Relaxed structures: P212121 KAs(001) on P21/c HfO2(11-1)

2 cells of KAs(001) on 2 of HfO2(11-1), with [010] along [101]; the film is strained by +2.4% and +0.2% in the plane and −0.9% along its normal. The learned potential PET-MAD placed the film on the substrate, for up to three pairs of terminations. DFT then relaxed up to 6 Å on each side of the interface, with the rest of the substrate held and the rest of the film rigid, and the same atoms of each slab alone.

The interface (32 As, 48 Hf, 32 K and 96 O atoms), relaxed in r2SCAN+rVV10:
208
Lattice="6.7011 0 0 -0.268 13.0119 0 0 0 56" pbc="T T F"
O 4.355 2.137 7.144
O 0.871 8.643 7.144
O 1.393 1.304 7.59
O 4.61 7.81 7.59
O 6.086 4.485 7.689
O 2.601 10.991 7.689
Hf 6.097 2.254 8.039
Hf 2.613 8.76 8.039
O 5.948 0.157 8.094
O 2.463 6.662 8.094
O 3.078 4.288 8.252
Hf 4.458 5.872 8.313
O 6.294 10.794 8.252
Hf 0.974 12.378 8.313
Hf 2.988 2.244 8.575
Hf 1.156 5.16 8.6
Hf 6.205 8.75 8.575
Hf 4.373 11.666 8.6
O 3.2 0.106 9.098
O 6.416 6.612 9.098
O 1.008 3.191 9.302
O 4.224 9.697 9.302
O 4.912 2.403 9.634
O 1.428 8.909 9.634
O 4.22 6.134 10.275
O 0.735 12.64 10.275
O 1.455 5.437 10.657
O 4.672 11.943 10.657
O 2.738 2.02 10.875
O 5.955 8.526 10.875
Hf 6.169 6.36 11.199
Hf 2.684 12.866 11.199
Hf 1.229 3.392 11.438
O 5.993 4.32 11.354
Hf 4.445 9.898 11.438
O 2.509 10.826 11.354
Hf 4.686 2.76 11.627
Hf 1.202 9.266 11.627
O 6.627 1.845 11.741
O 3.143 8.351 11.741
Hf 2.943 6.339 11.905
Hf 6.16 12.845 11.905
O 3.189 4.167 12.203
O 6.406 10.673 12.203
O 4.451 0.744 12.412
O 0.967 7.249 12.412
O 4.879 6.458 12.782
O 1.394 12.964 12.782
O 1.018 3.814 13.452
O 4.235 10.32 13.452
O 4.93 3.023 13.822
O 1.446 9.529 13.822
O 2.709 6.116 14.031
O 5.926 12.622 14.031
Hf 2.956 3.932 14.341
Hf 6.173 10.438 14.341
O 2.761 1.908 14.481
O 5.977 8.414 14.481
Hf 4.698 1.02 14.6
Hf 1.214 7.525 14.6
Hf 1.467 0.35 14.772
Hf 4.683 6.856 14.772
O -0.08 5.967 14.892
O 3.136 12.473 14.892
Hf 6.426 3.943 15.032
Hf 2.941 10.449 15.032
O -0.029 1.759 15.341
O 3.188 8.265 15.341
O 4.452 4.853 15.55
O 0.967 11.358 15.55
O 1.662 4.062 15.921
O 4.879 10.568 15.921
O 4.503 1.417 16.59
O 1.018 7.923 16.59
O 1.714 0.626 16.96
O 4.93 7.132 16.96
O 6.194 3.72 17.169
O 2.709 10.225 17.169
Hf 6.441 1.535 17.479
Hf 2.956 8.041 17.479
O 2.761 6.017 17.619
O 5.977 12.523 17.619
Hf 4.698 5.129 17.739
Hf 1.214 11.635 17.739
Hf 1.467 4.459 17.91
Hf 4.683 10.965 17.91
O 3.404 3.57 18.03
O -0.08 10.076 18.03
Hf 3.209 1.546 18.17
Hf 6.426 8.052 18.17
O -0.029 5.868 18.48
O 3.188 12.374 18.48
O 1.235 2.456 18.688
O 4.452 8.962 18.688
O 5.147 1.665 19.059
O 1.662 8.171 19.059
O 4.503 5.526 19.728
O 1.018 12.032 19.728
O 1.7 4.743 20.094
O 4.919 11.248 20.118
O 2.974 1.301 20.31
O 6.189 7.822 20.318
Hf 6.44 5.646 20.594
Hf 2.946 12.144 20.624
O 6.23 3.627 20.74
O 2.748 10.13 20.758
Hf 1.475 2.712 20.859
Hf 4.683 9.23 20.916
Hf 4.936 2.083 21.059
Hf 1.453 8.591 21.076
O 0.178 1.157 21.168
O 3.389 7.663 21.169
Hf 3.201 5.628 21.298
Hf 6.44 12.133 21.323
O 3.421 3.452 21.607
O -0.06 9.966 21.639
O 4.714 0.037 21.862
O 1.223 6.549 21.854
O 5.158 5.825 22.197
O 1.687 12.302 22.268
O 1.238 3.118 22.835
O 4.453 9.604 22.916
O 5.152 2.309 23.191
O 1.691 8.802 23.224
O 2.958 5.348 23.389
O 6.185 11.896 23.433
Hf 4.984 0.318 23.907
Hf 3.16 3.224 23.869
Hf 1.529 6.818 23.911
Hf 6.411 9.745 23.885
O 3.038 1.185 24.071
Hf 4.953 6.127 24.139
O 6.308 7.699 24.176
Hf 1.434 12.617 24.264
Hf 0.034 3.227 24.405
O 0.213 5.311 24.356
Hf 3.284 9.659 24.601
O 3.448 11.857 24.574
O 3.388 7.471 24.672
O 0.064 1.022 24.798
O 4.758 4.177 24.9
O 1.289 10.649 24.939
O 1.792 3.352 25.335
O 5.122 9.893 25.392
K 3.368 4.766 27.023
K 4.334 11.757 27.161
As 3.328 8.261 27.707
K 0.366 9.745 27.695
As 3.668 1.662 27.977
K 0.562 2.987 28.07
As 1.49 6.707 28.487
As 1.617 12.98 28.493
As 4.02 9.771 29.567
As 4.12 3.376 29.695
K 5.223 6.609 29.975
K 5.5 0.019 30.228
As 2.247 4.971 30.24
As 2.216 11.328 30.285
K 2.037 8.082 31.428
K 2.289 1.474 31.477
K 5.871 3.778 32.355
K 5.737 10.284 32.355
As 6.112 0.526 33.512
As 5.978 7.032 33.512
K 2.169 5.309 33.874
K 2.035 11.815 33.874
As 1.068 2.114 34.462
As 0.934 8.62 34.462
As 5.233 5.31 35.171
As 5.099 11.816 35.171
K 4.141 2.031 35.754
K 4.007 8.537 35.754
As 0.252 3.809 36.129
As 0.118 10.315 36.129
K 0.508 0.525 37.276
K 0.374 7.031 37.276
K 3.756 4.82 38.077
K 3.622 11.326 38.077
As 3.641 1.571 39.231
As 3.507 8.077 39.231
K 0.746 3.294 39.596
K 0.612 9.8 39.596
As 1.856 6.485 40.185
As 1.722 12.991 40.185
As 4.396 3.286 40.903
As 4.262 9.792 40.903
K 5.608 0.069 41.479
K 5.474 6.575 41.479
As 2.674 4.794 41.85
As 2.54 11.3 41.85
K 2.534 1.566 42.999
K 2.4 8.072 42.999
K 5.9 3.804 43.807
K 5.766 10.31 43.807
As 6.153 0.533 44.956
As 6.019 7.039 44.956
K 2.202 5.338 45.366
K 2.068 11.845 45.366
As 1.109 2.144 45.882
As 0.975 8.65 45.882
As 5.254 5.371 46.657
As 5.12 11.877 46.657
K 4.201 2.22 47.088
K 4.067 8.726 47.088
As 0.284 3.779 47.557
As 0.15 10.285 47.557
K 0.621 0.461 48.623
K 0.487 6.968 48.623

The strained slab of P212121 KAs(001) alone (32 As and 32 K atoms), relaxed in r2SCAN+rVV10:
64
Lattice="6.7011 0 0 -0.268 13.0119 0 0 0 35.84" pbc="T T F"
K 3.825 4.922 7.016
K 3.686 11.424 7.013
As 3.542 1.574 8.037
As 3.406 8.081 8.038
K 0.653 3.037 8.473
K 0.517 9.544 8.473
As 1.719 6.414 8.89
As 1.586 12.92 8.89
As 4.281 3.236 9.734
As 4.146 9.742 9.735
K 5.495 0.015 10.269
K 5.362 6.518 10.271
As 2.52 4.778 10.616
As 2.385 11.284 10.616
K 2.439 1.49 11.767
K 2.297 7.997 11.764
K 5.854 3.742 12.588
K 5.72 10.248 12.588
As 6.095 0.49 13.745
As 5.961 6.996 13.745
K 2.152 5.273 14.107
K 2.018 11.779 14.107
As 1.051 2.078 14.694
As 0.917 8.584 14.694
As 5.216 5.274 15.404
As 5.082 11.78 15.404
K 4.124 1.995 15.986
K 3.99 8.501 15.986
As 0.235 3.773 16.361
As 0.101 10.279 16.361
K 0.491 0.489 17.509
K 0.357 6.995 17.509
K 3.739 4.784 18.31
K 3.605 11.29 18.31
As 3.624 1.535 19.463
As 3.49 8.041 19.463
K 0.729 3.258 19.829
K 0.595 9.764 19.829
As 1.839 6.449 20.418
As 1.705 12.955 20.418
As 4.379 3.25 21.136
As 4.245 9.756 21.136
K 5.591 0.033 21.712
K 5.457 6.539 21.712
As 2.657 4.759 22.083
As 2.523 11.265 22.083
K 2.517 1.53 23.232
K 2.383 8.036 23.232
K 5.883 3.768 24.039
K 5.749 10.274 24.039
As 6.136 0.497 25.189
As 6.002 7.003 25.189
K 2.185 5.303 25.599
K 2.051 11.809 25.599
As 1.092 2.108 26.114
As 0.958 8.614 26.114
As 5.237 5.335 26.889
As 5.103 11.841 26.889
K 4.184 2.184 27.32
K 4.05 8.691 27.32
As 0.267 3.743 27.79
As 0.133 10.249 27.79
K 0.604 0.426 28.855
K 0.47 6.932 28.855
